Relaxed structures: Im-3m Ta(110) on Pnma BaCu2Se2(100)

12 cells of Ta(110) on 2 of BaCu2Se2(100), with [1-15] along [010]; the film is strained by +1.2% and −3.7% in the plane and +1.4% along its normal. The learned potential PET-MAD placed the film on the substrate, for up to three pairs of terminations. DFT then relaxed up to 6 Å on each side of the interface, with the rest of the substrate held and the rest of the film rigid, and the same atoms of each slab alone.

The interface (Ba20Cu40Se40Ta60), relaxed in r2SCAN+rVV10:
160
Lattice="-8.3507 0 0 -4.1754 -10.7516 0 0 0 48" pbc="T T F"
Se -9.396 -5.783 6.91
Se -5.22 -5.783 6.91
Ba -7.31 -3.663 7.744
Ba -3.134 -3.663 7.744
Ba -9.395 -8.702 8.021
Ba -5.22 -8.702 8.021
Se -7.307 -0.394 8.476
Se -3.131 -0.394 8.476
Cu -9.406 -5.797 9.339
Cu -5.231 -5.797 9.339
Cu -5.22 -1.178 9.541
Cu -1.044 -1.178 9.541
Se -7.307 -7.181 10.043
Se -3.132 -7.181 10.043
Se -9.395 -3.534 10.363
Se -5.219 -3.534 10.363
Cu -11.483 -9.634 10.628
Cu -7.307 -9.634 10.628
Cu -7.312 -4.864 10.937
Cu -3.137 -4.864 10.937
Se -9.396 -10.357 11.641
Se -5.221 -10.357 11.641
Ba -7.307 -1.906 12.452
Ba -3.131 -1.906 12.452
Ba -9.395 -7.282 12.616
Ba -5.219 -7.282 12.616
Se -7.307 -4.955 13.398
Se -3.131 -4.955 13.398
Cu -9.395 -10.286 14.172
Cu -5.219 -10.286 14.172
Cu -9.395 -4.179 14.388
Cu -5.219 -4.179 14.388
Se -11.482 -8.93 14.706
Se -7.307 -8.93 14.706
Se -5.219 -1.822 15.117
Se -1.044 -1.822 15.117
Cu -7.307 -6.573 15.435
Cu -3.131 -6.573 15.435
Cu -7.307 -0.466 15.651
Cu -3.131 -0.466 15.651
Se -9.395 -5.796 16.425
Se -5.219 -5.796 16.425
Ba -7.307 -3.469 17.207
Ba -3.131 -3.469 17.207
Ba -9.395 -8.845 17.371
Ba -5.219 -8.845 17.371
Se -7.307 -0.42 18.153
Se -3.131 -0.42 18.153
Cu -9.395 -5.842 18.927
Cu -5.219 -5.842 18.927
Cu -5.219 -1.197 19.143
Cu -1.044 -1.197 19.143
Se -7.307 -7.198 19.461
Se -3.131 -7.198 19.461
Se -9.395 -3.554 19.873
Se -5.219 -3.554 19.873
Cu -11.482 -9.554 20.19
Cu -7.307 -9.554 20.19
Cu -7.307 -4.91 20.406
Cu -3.131 -4.91 20.406
Se -9.395 -10.331 21.181
Se -5.219 -10.331 21.181
Ba -7.307 -1.906 21.963
Ba -3.131 -1.906 21.963
Ba -9.395 -7.282 22.126
Ba -5.219 -7.282 22.126
Se -7.307 -4.955 22.908
Se -3.131 -4.955 22.908
Cu -9.395 -10.286 23.683
Cu -5.219 -10.286 23.683
Cu -9.395 -4.179 23.899
Cu -5.219 -4.179 23.899
Se -11.482 -8.93 24.216
Se -7.307 -8.93 24.216
Se -5.219 -1.822 24.628
Se -1.044 -1.822 24.628
Cu -3.149 -6.569 24.904
Cu -7.327 -6.55 24.957
Cu -3.127 -0.483 25.141
Cu -7.318 -0.548 25.238
Se -9.463 -5.745 25.866
Se -5.194 -5.732 25.863
Ba -9.426 -8.923 26.726
Ba -3.147 -3.479 26.744
Ba -5.127 -8.838 26.768
Ba -7.313 -3.588 26.927
Se -2.976 -0.374 27.696
Se -7.231 -0.46 27.855
Se -7.365 -7.024 28.116
Se -3.717 -7.975 29.632
Se -9.698 -3.661 29.634
Cu -9.976 -10.427 29.748
Cu -6.909 -9.704 29.71
Se -4.967 -3.727 29.735
Cu -3.814 -1.298 29.74
Cu -0.5 -0.425 29.7
Cu -8.769 -7.968 29.831
Cu -10.589 -6.076 29.83
Cu -7.998 -5.525 29.84
Cu -5.834 -6.829 29.864
Ta -5.24 -9.034 31.736
Ta -3.157 -3.616 31.682
Ta -8.358 -2.728 31.74
Ta -8.418 -9.968 31.833
Ta -10.456 -8.145 31.794
Ta -4.188 -6.279 31.836
Ta -6.347 -4.589 31.826
Ta -5.315 -1.867 31.798
Ta -2.11 -0.928 31.794
Ta -7.343 -7.289 31.925
Ta -7.348 -0.084 31.858
Ta -9.401 -5.435 31.965
Ta -3.696 -8.595 34.141
Ta -4.73 -4.074 34.133
Ta -1.599 -3.179 34.13
Ta -3.709 -1.408 34.142
Ta -9.952 -10.376 34.178
Ta -6.808 -9.474 34.159
Ta -8.917 -7.705 34.186
Ta -5.756 -6.768 34.173
Ta -2.658 -5.891 34.179
Ta -7.857 -4.995 34.203
Ta -6.839 -2.294 34.166
Ta -0.571 -0.51 34.152
Ta -8.389 -9.919 36.529
Ta -5.258 -9.023 36.529
Ta -10.477 -8.127 36.529
Ta -7.345 -7.231 36.529
Ta -4.214 -6.335 36.529
Ta -9.433 -5.44 36.529
Ta -6.302 -4.543 36.529
Ta -3.17 -3.648 36.529
Ta -8.389 -2.752 36.529
Ta -5.258 -1.856 36.529
Ta -2.126 -0.96 36.529
Ta -7.345 -0.064 36.529
Ta -9.956 -10.367 38.916
Ta -6.824 -9.471 38.916
Ta -3.692 -8.575 38.916
Ta -8.912 -7.679 38.916
Ta -5.78 -6.783 38.916
Ta -2.649 -5.887 38.916
Ta -7.868 -4.991 38.916
Ta -4.736 -4.095 38.916
Ta -1.605 -3.199 38.916
Ta -6.824 -2.303 38.916
Ta -3.693 -1.407 38.916
Ta -0.561 -0.511 38.916
Ta -8.392 -9.923 41.158
Ta -5.261 -9.027 41.158
Ta -10.48 -8.131 41.158
Ta -7.348 -7.235 41.158
Ta -4.217 -6.339 41.158
Ta -9.436 -5.443 41.158
Ta -6.305 -4.547 41.158
Ta -3.173 -3.651 41.158
Ta -8.392 -2.755 41.158
Ta -5.261 -1.859 41.158
Ta -2.129 -0.963 41.158
Ta -7.348 -0.067 41.158

The strained slab of Im-3m Ta(110) alone (Ta60), relaxed in r2SCAN+rVV10:
60
Lattice="-8.3507 0 0 -4.1754 -10.7516 0 0 0 22.4" pbc="T T F"
Ta -8.371 -9.918 6.547
Ta -5.239 -9.022 6.547
Ta -10.459 -8.126 6.548
Ta -7.327 -7.23 6.547
Ta -4.195 -6.334 6.547
Ta -9.415 -5.438 6.548
Ta -6.283 -4.542 6.548
Ta -3.151 -3.646 6.548
Ta -8.371 -2.75 6.547
Ta -5.239 -1.855 6.547
Ta -2.108 -0.958 6.548
Ta -7.327 -0.062 6.548
Ta -9.937 -10.367 8.84
Ta -6.805 -9.471 8.84
Ta -3.674 -8.575 8.84
Ta -8.893 -7.679 8.84
Ta -5.762 -6.783 8.84
Ta -2.63 -5.887 8.84
Ta -7.849 -4.991 8.84
Ta -4.718 -4.095 8.84
Ta -1.586 -3.199 8.84
Ta -6.805 -2.303 8.84
Ta -3.674 -1.407 8.84
Ta -0.542 -0.511 8.84
Ta -8.371 -9.919 11.201
Ta -5.239 -9.023 11.201
Ta -10.459 -8.127 11.201
Ta -7.327 -7.231 11.201
Ta -4.196 -6.335 11.201
Ta -9.415 -5.439 11.201
Ta -6.283 -4.543 11.201
Ta -3.152 -3.647 11.201
Ta -8.371 -2.751 11.201
Ta -5.239 -1.855 11.201
Ta -2.108 -0.959 11.201
Ta -7.327 -0.063 11.201
Ta -9.937 -10.367 13.588
Ta -6.806 -9.471 13.588
Ta -3.674 -8.575 13.588
Ta -8.893 -7.679 13.588
Ta -5.762 -6.783 13.588
Ta -2.63 -5.887 13.588
Ta -7.849 -4.991 13.588
Ta -4.718 -4.095 13.588
Ta -1.586 -3.199 13.588
Ta -6.806 -2.303 13.588
Ta -3.674 -1.407 13.588
Ta -0.542 -0.511 13.588
Ta -8.374 -9.922 15.83
Ta -5.242 -9.026 15.83
Ta -10.462 -8.13 15.83
Ta -7.33 -7.234 15.83
Ta -4.199 -6.338 15.83
Ta -9.418 -5.442 15.83
Ta -6.286 -4.546 15.83
Ta -3.155 -3.651 15.83
Ta -8.374 -2.755 15.83
Ta -5.242 -1.859 15.83
Ta -2.111 -0.963 15.83
Ta -7.33 -0.067 15.83
